Relaxed surfaces of HgSb2 (I4122)

Miller indices refer to the conventional cell with roughly a = 8.4 Å, c = 5.1 Å. A slab's termination, or an adsorbate's site, needn't be the most stable one. Unless it was free, the lattice is the bulk crystal's, which may come from another functional.

A (211) slab (10 Hg and 20 Sb atoms), relaxed in r2SCAN+rVV10 with the first 9 atoms held:
30
Lattice="6.5851 0 0 -3.0278 9.3469 0 0 0 28.2481" pbc="T T F"
Sb -0.101 5.416 11.625
Hg 2.283 3.77 11.881
Sb 2.649 7.373 13.292
Hg 5.576 1.806 14.188
Sb -0.606 4.683 14.315
Sb 3.154 4.834 14.443
Sb -2.119 9.028 14.701
Hg 0.265 7.383 14.957
Sb 3.658 1.638 16.367
Sb 0.185 0.083 6.994
Sb 4.291 6.868 8.158
Hg 4.563 0.552 8.578
Sb 1.906 1.662 8.577
Hg 1.007 4.294 8.613
Sb 0.408 6.98 9.087
Sb 4.658 3.823 10.187
Hg 3.861 7.485 10.808
Sb 1.413 1.047 11.302
Sb 5.17 1.299 11.378
Hg 4.149 5.401 17.341
Sb 3.885 8.228 17.316
Sb 1.07 8.4 17.5
Sb -0.962 3.088 17.809
Hg 1.538 1.18 18.489
Sb 1.883 5.178 19.394
Hg -0.717 6.004 20.137
Hg 2.577 9.17 20.381
Sb 5.025 2.549 20.549
Sb 2.182 2.656 20.719
Sb 3.417 6.665 21.279

A (211) slab (14 Hg and 28 Sb atoms), relaxed in r2SCAN+rVV10 with the first 9 atoms held:
42
Lattice="6.5851 0 0 -3.0278 9.3469 0 0 0 34.3997" pbc="T T F"
Sb -2.119 9.028 14.701
Hg 0.265 7.383 14.957
Sb 3.658 1.638 16.367
Hg 3.557 5.419 17.263
Sb -2.624 8.296 17.391
Sb 1.135 8.447 17.519
Sb 5.475 3.294 17.777
Hg 1.274 1.648 18.032
Sb 1.64 5.251 19.443
Sb -2.78 9.19 7.028
Sb 4.284 6.651 8.265
Hg 4.577 0.377 8.513
Sb 1.945 1.461 8.605
Hg 1.11 4.138 8.577
Sb 0.402 6.786 9.211
Sb 4.775 3.572 10.148
Hg 3.641 7.275 10.858
Sb 1.516 0.81 11.334
Sb 5.268 1.067 11.381
Sb 0.035 5.089 11.621
Hg 2.437 3.525 11.778
Sb 2.658 7.278 13.44
Hg 5.489 1.762 14.153
Sb -0.624 4.68 14.438
Sb 3.161 4.679 14.409
Sb 4.984 2.414 20.416
Hg 1.441 8.752 20.438
Sb 2.174 2.706 20.578
Sb 3.584 6.875 20.726
Hg -0.678 4.829 21.479
Sb -0.507 8.836 22.493
Sb 2.88 6.125 23.345
Hg 3.084 3.293 23.501
Sb 0.074 6.318 23.699
Sb 4.506 0.934 23.934
Hg -2.617 8.33 24.73
Sb 0.777 3.051 25.522
Hg 4.767 3.853 26.289
Hg 1.509 7.03 26.564
Sb 3.914 0.41 26.671
Sb 1.067 0.544 26.891
Sb 2.316 4.508 27.435

A (411) slab (12 Hg and 24 Sb atoms), relaxed in r2SCAN+rVV10 with the first 14 atoms held:
36
Lattice="9.8251 0 0 -0.3216 9.9958 0 0 0 25.2038" pbc="T T F"
Hg 8.65 9.303 10.353
Sb 2.452 8.065 10.995
Sb 2.3 2.443 11.157
Sb 7.525 2.76 11.399
Sb 5.022 9.012 11.717
Hg 5.766 6.202 11.799
Hg 4.913 1.837 12.281
Sb 8.54 0.598 12.923
Sb 8.066 4.972 13.084
Sb 3.467 5.289 13.326
Sb 1.285 1.546 13.645
Hg 1.708 8.731 13.727
Hg 0.854 4.366 14.208
Sb 4.481 3.127 14.851
Sb 1.036 3.904 7.167
Sb 0.227 6.665 7.194
Sb 5.504 7.686 7.426
Hg 2.809 7.364 7.897
Hg 4.508 1.831 8.741
Sb 3.189 4.268 9.007
Sb 6.394 5.594 9.107
Sb 6.037 9.824 9.18
Sb 1.765 0.245 9.447
Hg 9.375 3.3 9.404
Sb 9.012 6.556 9.826
Hg 6.576 7.424 15.096
Sb 3.825 7.479 15.134
Sb 9.272 7.914 15.338
Sb 7.01 4.164 15.592
Hg 8.124 1.659 15.878
Sb 0.304 5.608 16.756
Hg 1.709 0.915 17.148
Sb 4.232 1.902 17.417
Sb 8.815 9.686 17.501
Sb 2.617 6.993 17.683
Hg 3.493 4.455 17.877

A (110) slab (12 Hg and 24 Sb atoms), relaxed in r2SCAN+rVV10 with the first 22 atoms held:
36
Lattice="6.5851 0 0 2.548 9.489 0 0 0 32.4585" pbc="T T F"
Sb 6.989 2.273 11.431
Sb 4.163 2.471 11.431
Sb 4.97 7.017 11.431
Sb 2.144 7.216 11.431
Hg 0 0 13.199
Hg 4.567 4.744 13.199
Sb 4.667 1.285 14.968
Sb 6.484 3.459 14.968
Sb 2.649 6.03 14.968
Sb 4.466 8.204 14.968
Hg 2.283 2.372 16.229
Hg 6.85 7.117 16.229
Sb 5.172 0.099 17.491
Sb 5.98 4.645 17.491
Sb 3.154 4.844 17.491
Sb 3.961 9.39 17.491
Hg 5.576 2.372 19.259
Hg 3.557 7.117 19.259
Sb 0.908 1.087 21.027
Sb 3.658 3.658 21.027
Sb 5.475 5.831 21.027
Sb 8.225 8.402 21.027
Hg 5.575 2.37 8.067
Sb 5.307 5.981 8.82
Sb 8.387 8.252 8.822
Sb 1.111 0.91 8.986
Sb 3.455 3.831 8.983
Hg 7.461 4.844 10.235
Hg 6.237 9.389 10.243
Hg 1.275 4.747 21.391
Hg 3.298 0.002 22.879
Sb 6.868 2.557 23.467
Sb 2.269 6.937 23.467
Sb 4.023 2.609 23.62
Sb 5.113 6.886 23.62
Hg 0.001 0.002 24.349

A (111) slab (24 Hg and 48 Sb atoms), relaxed in r2SCAN+rVV10 with the first 26 atoms held:
72
Lattice="10.001 0 0 -4.6846 19.2825 0 0 0 26.0605" pbc="T T F"
Hg 1.329 1.012 11.067
Hg 3.987 10.653 11.067
Sb 4.162 1.584 11.393
Sb 6.82 11.225 11.393
Sb 5.491 5.767 11.722
Sb -1.852 15.408 11.722
Hg 6.994 1.518 12.049
Hg -0.349 11.16 12.049
Sb 3.298 4.097 12.375
Sb 5.956 13.738 12.375
Sb 7.684 4.266 12.704
Sb 0.341 13.908 12.704
Hg -1.013 6.845 13.03
Hg 1.645 16.486 13.03
Sb 1.819 7.417 13.357
Sb 4.478 17.058 13.357
Sb 0.49 1.959 13.685
Sb 3.148 11.6 13.685
Hg 4.652 7.351 14.012
Hg -2.691 16.992 14.012
Sb 8.298 0.289 14.339
Sb 0.955 9.93 14.339
Sb 2.683 0.458 14.667
Sb 5.341 10.099 14.667
Hg 3.987 3.037 14.994
Hg 6.645 12.678 14.994
Hg 3.057 16.347 7.361
Sb 2.604 3.554 7.652
Sb 5.3 13.203 7.659
Sb -3.615 18.486 7.745
Sb 3.782 8.887 7.791
Sb 0.479 1.902 8.55
Sb 4.741 1.993 8.613
Sb -2.566 11.635 8.62
Sb 3.15 11.58 8.561
Hg -1.214 18.2 8.995
Hg 6.148 8.552 9.081
Hg 6.661 3.854 9.206
Hg -0.668 13.519 9.204
Sb 0.333 9.567 9.642
Sb 2.975 19.199 9.638
Hg 2.203 5.242 9.815
Hg 4.918 14.924 9.798
Sb -0.942 4.88 10.109
Sb 1.714 14.599 10.08
Sb 2.605 8.025 10.299
Sb 5.29 17.697 10.303
Sb -1.59 7.69 10.397
Sb 1.003 17.378 10.429
Sb -1.701 7.672 15.63
Sb 0.982 17.297 15.665
Sb 6.85 3.646 15.759
Sb -0.453 13.317 15.761
Sb 0.801 6.27 15.982
Sb 3.506 15.903 15.95
Hg -0.368 3.262 16.253
Hg 2.325 12.972 16.256
Sb 6.015 6.274 16.426
Sb -1.332 15.922 16.416
Hg 2.463 8.291 16.856
Hg 5.147 17.928 16.854
Hg 5.446 0.409 17.03
Hg -1.908 10.045 17.019
Sb 4.776 9.637 17.44
Sb -2.542 19.267 17.447
Sb 3.323 4.088 17.507
Sb 6.01 13.733 17.505
Sb 5.767 2.795 18.302
Sb -1.561 12.419 18.288
Sb 1.182 2.453 18.407
Sb 3.856 12.119 18.402
Hg -1.258 5.43 18.699

A (111) slab (36 Hg and 72 Sb atoms), relaxed in r2SCAN+rVV10 with the first 26 atoms held:
108
Lattice="10.001 0 0 -4.6846 19.2825 0 0 0 31.9507" pbc="T T F"
Hg 4.652 7.351 14.012
Hg -2.691 16.992 14.012
Sb 8.298 0.289 14.339
Sb 0.955 9.93 14.339
Sb 2.683 0.458 14.667
Sb 5.341 10.099 14.667
Hg 3.987 3.037 14.994
Hg 6.645 12.678 14.994
Sb 6.82 3.608 15.32
Sb -0.523 13.25 15.32
Sb -1.852 7.792 15.649
Sb 0.806 17.433 15.649
Hg -0.349 3.543 15.975
Hg 2.31 13.184 15.975
Sb 5.956 6.122 16.302
Sb -1.387 15.763 16.302
Sb 0.341 6.291 16.631
Sb 2.999 15.932 16.631
Hg 1.645 8.87 16.957
Hg 4.303 18.511 16.957
Sb 4.478 9.441 17.284
Sb -2.865 19.083 17.284
Sb 3.148 3.983 17.612
Sb 5.807 13.625 17.612
Hg 7.31 9.376 17.939
Hg -0.033 19.017 17.939
Hg 3.082 16.623 7.443
Sb 2.638 3.586 7.648
Sb 5.351 13.266 7.674
Sb 3.819 8.862 8.066
Sb -3.569 18.445 8.068
Sb 0.443 1.953 8.437
Sb 3.126 11.647 8.406
Sb 4.732 2.014 8.692
Sb -2.568 11.667 8.697
Hg 6.635 3.926 9.12
Hg -0.705 13.623 9.099
Hg 6.187 8.655 9.335
Hg -1.169 18.25 9.309
Sb 0.419 9.503 9.622
Sb 3.003 19.106 9.643
Hg 2.281 5.465 9.66
Hg 4.969 15.125 9.702
Sb -0.914 4.976 9.849
Sb 1.7 14.771 9.808
Sb -1.523 7.682 10.483
Sb 2.661 8.084 10.594
Sb 5.295 17.756 10.63
Sb 1.041 17.397 10.699
Hg 1.113 1.715 11.066
Hg 3.608 11.474 11.068
Sb 6.765 11.227 11.445
Sb 4.131 1.611 11.456
Sb 5.446 5.805 11.729
Sb -1.917 15.423 11.741
Hg 7.041 1.466 11.863
Hg -0.429 10.934 11.929
Sb 3.271 4.155 12.406
Sb 7.748 4.25 12.417
Sb 0.357 13.816 12.377
Sb 5.909 13.768 12.413
Hg -1.005 6.84 13.124
Hg 1.739 16.154 13.237
Sb 0.485 1.94 13.774
Sb 3.145 11.579 13.788
Sb 1.732 7.173 14.008
Sb 4.396 16.827 14.003
Sb 5.595 2.502 17.941
Sb -1.759 12.138 17.955
Sb 0.978 2.311 18.169
Sb 3.633 11.954 18.167
Hg -0.443 14.549 18.725
Hg 6.763 4.985 18.791
Sb 8.11 0.233 19.539
Sb 0.782 9.863 19.542
Sb -0.486 5.577 19.553
Sb 2.2 15.229 19.574
Hg 5.161 15.232 20.011
Hg 2.434 5.541 20.075
Sb -1.394 8.209 20.217
Sb 1.262 17.851 20.213
Sb 3.006 8.356 20.492
Sb -4.35 18.025 20.506
Hg 0.997 1.787 20.887
Hg 3.64 11.392 20.881
Sb 7.127 11.521 21.316
Sb -1.403 15.496 21.281
Sb 4.475 1.859 21.363
Sb 5.962 5.814 21.403
Sb 8.383 4.497 22.105
Sb 0.972 14.185 22.155
Hg 7.106 1.535 22.277
Sb 3.722 4.41 22.329
Hg -0.259 11.136 22.271
Sb 6.408 14.075 22.305
Hg 5.68 8.259 22.624
Hg -1.673 17.868 22.627
Hg 0.085 6.545 22.837
Hg 2.69 16.227 22.854
Sb 2.441 7.861 23.253
Sb 5.068 17.506 23.257
Sb 0.969 2.339 23.546
Sb 3.593 12.008 23.523
Sb 3.459 0.922 23.9
Sb 6.112 10.623 23.863
Sb 8.798 0.661 24.297
Sb 1.452 10.288 24.286
Hg -1.215 13.351 24.521

A (100) slab (16 Hg and 32 Sb atoms), relaxed in r2SCAN+rVV10 with the first 28 atoms held:
48
Lattice="8.5694 0 0 0 10.312 0 0 0 31.4188" pbc="T T F"
Hg 4.285 0 11.425
Hg 0 1.289 11.425
Hg 4.285 5.156 11.425
Hg 0 6.445 11.425
Sb 6.427 3.223 11.783
Sb 6.427 8.379 11.783
Sb 4.643 1.934 13.567
Sb 8.211 4.512 13.567
Sb 4.643 7.09 13.567
Sb 8.211 9.668 13.567
Sb 6.427 0.645 15.351
Sb 6.427 5.801 15.351
Hg 0 2.578 15.709
Hg 4.285 3.867 15.709
Hg 0 7.734 15.709
Hg 4.285 9.023 15.709
Sb 2.142 0.645 16.068
Sb 2.142 5.801 16.068
Sb 3.926 1.934 17.852
Sb 0.359 4.512 17.852
Sb 3.926 7.09 17.852
Sb 0.359 9.668 17.852
Sb 2.142 3.223 19.636
Sb 2.142 8.379 19.636
Hg 4.285 0 19.994
Hg 0 1.289 19.994
Hg 4.285 5.156 19.994
Hg 0 6.445 19.994
Sb 2.188 0.176 7.425
Sb 2.097 6.269 7.425
Hg 0.673 2.429 7.631
Hg 3.611 4.016 7.631
Sb 3.927 1.717 9.121
Sb 0.357 4.728 9.121
Sb 4.007 7.178 9.321
Sb 0.278 9.579 9.321
Sb 2.142 3.223 10.872
Sb 2.142 8.379 11.084
Sb 6.427 3.223 20.335
Sb 6.427 8.379 20.547
Sb 4.563 2.022 22.097
Sb 8.291 4.423 22.097
Sb 4.642 6.873 22.298
Sb 8.212 9.884 22.298
Hg 7.896 7.585 23.788
Hg 4.958 9.172 23.788
Sb 6.473 1.113 23.994
Sb 6.381 5.332 23.994

A (411) slab (12 Hg and 24 Sb atoms), relaxed in r2SCAN+rVV10 with the first 14 atoms held:
36
Lattice="9.8251 0 0 -0.3216 9.9958 0 0 0 26.7282" pbc="T T F"
Sb 1.285 1.546 11.314
Hg 1.708 8.731 11.396
Hg 0.854 4.366 11.878
Sb 4.481 3.127 12.52
Sb 4.008 7.501 12.681
Sb 9.233 7.818 12.923
Sb 7.052 4.075 13.242
Hg 7.796 1.265 13.323
Hg 6.62 6.895 13.805
Sb 0.423 5.656 14.447
Sb 0.271 0.034 14.609
Sb 5.496 0.351 14.851
Sb 2.993 6.604 15.169
Hg 3.737 3.794 15.251
Sb 0.344 9.905 7.993
Hg -0.009 3.279 8.285
Sb 2.412 2.092 8.701
Sb 2.152 7.841 8.766
Sb 4.746 9.061 8.767
Sb 7.211 2.787 9.004
Hg 5.964 6.858 9.991
Sb 8.552 0.59 10.348
Sb 7.965 4.967 10.705
Hg 4.875 0.881 10.849
Sb 3.442 5.263 10.937
Hg 2.609 9.385 16.005
Sb 6.151 8.107 16.338
Sb 5.929 2.541 16.605
Hg 8.657 2.324 16.727
Sb 1.501 2.917 16.917
Sb 8.652 9.182 17.068
Hg 0.296 6.829 17.336
Sb 2.455 0.675 18.441
Sb 1.032 4.78 19.033
Sb 5.074 1.627 19.147
Hg 3.626 3.968 19.325

A (101) slab (16 Hg and 32 Sb atoms), relaxed in r2SCAN+rVV10 with the first 26 atoms held:
48
Lattice="8.5694 0 0 0 10.001 0 0 0 31.9519" pbc="T T F"
Sb 0.359 2.168 11.558
Sb 4.643 7.168 11.558
Sb 2.142 4.361 11.743
Sb 6.427 9.362 11.743
Hg 4.285 0.665 13.215
Hg 0 5.665 13.215
Sb 3.926 3.497 13.767
Sb 8.211 8.498 13.767
Hg 0 1.329 14.319
Hg 4.285 6.33 14.319
Sb 2.142 2.633 15.791
Sb 6.427 7.634 15.791
Sb 0.359 4.826 15.976
Sb 4.643 9.827 15.976
Sb 6.427 2.019 16.161
Sb 2.142 7.019 16.161
Hg 4.285 3.323 17.633
Hg 0 8.323 17.633
Sb 8.211 1.155 18.185
Sb 3.926 6.155 18.185
Hg 0 3.987 18.737
Hg 4.285 8.988 18.737
Sb 6.427 0.291 20.209
Sb 2.142 5.291 20.209
Sb 4.643 2.484 20.394
Sb 0.359 7.484 20.394
Sb 5.963 6.152 7.044
Sb 2.707 2.111 7.07
Sb 5.302 3.389 7.545
Hg 4.521 7.932 8.589
Hg 0.977 3.51 8.704
Sb 7.876 5.771 9.148
Sb 3.939 0.6 9.183
Hg 4.182 3.814 9.969
Hg 0.293 8.14 10.27
Sb 2.134 9.982 11.281
Sb 6.454 4.969 11.485
Sb 2.169 9.684 20.467
Sb 6.419 4.671 20.671
Hg 4.578 6.513 21.682
Hg 8.467 0.838 21.983
Sb 8.223 4.052 22.769
Sb 3.591 8.882 22.804
Hg 5.261 1.142 23.248
Hg 0.236 6.721 23.363
Sb 1.017 1.263 24.407
Sb 6.992 2.541 24.882
Sb 1.679 8.501 24.908

A (100) slab (16 Hg and 32 Sb atoms), relaxed in r2SCAN+rVV10 with the first 24 atoms held:
48
Lattice="10.001 0 0 4.6846 8.836 0 0 0 29.635" pbc="T T F"
Sb 10.175 3.866 11.425
Sb 7.517 8.284 11.425
Hg 9.336 1.104 11.783
Hg 3.671 2.209 11.783
Hg 6.678 5.522 11.783
Hg 11.014 6.627 11.783
Sb 6.504 1.657 12.142
Sb 3.846 6.075 12.142
Sb 7.368 3.681 13.926
Sb 2.982 4.051 13.926
Sb 4.71 8.099 13.926
Sb 10.325 8.469 13.926
Sb 5.175 3.866 15.709
Sb 12.518 8.284 15.709
Hg 4.336 1.104 16.068
Hg 8.672 2.209 16.068
Hg 11.679 5.522 16.068
Hg 6.014 6.627 16.068
Sb 1.503 1.657 16.426
Sb 8.846 6.075 16.426
Sb 2.367 3.681 18.21
Sb 7.982 4.051 18.21
Sb 9.71 8.099 18.21
Sb 5.324 8.469 18.21
Sb 6.596 2.69 5.949
Hg 5.682 4.998 7.101
Hg 9.054 2.417 7.206
Sb 4.243 7.309 7.335
Sb 1.687 1.708 7.739
Sb 9.021 6.045 7.737
Hg 5.519 1.232 7.942
Hg 11.866 6.032 8.031
Sb 8.039 4.114 9.605
Sb 5.312 8.709 9.592
Sb 2.397 3.657 9.652
Sb 9.69 7.997 9.66
Sb 10.179 3.923 19.977
Sb 7.514 8.23 19.976
Hg 9.42 1.244 20.333
Hg 3.599 2.076 20.309
Hg 6.8 5.443 20.489
Sb 3.851 6.075 20.504
Hg 10.91 6.71 20.487
Sb 6.497 1.667 21.182
Sb 3.937 3.937 22.401
Sb 13.769 8.207 22.405
Sb 10.948 8.236 22.847
Sb 6.754 3.925 22.856
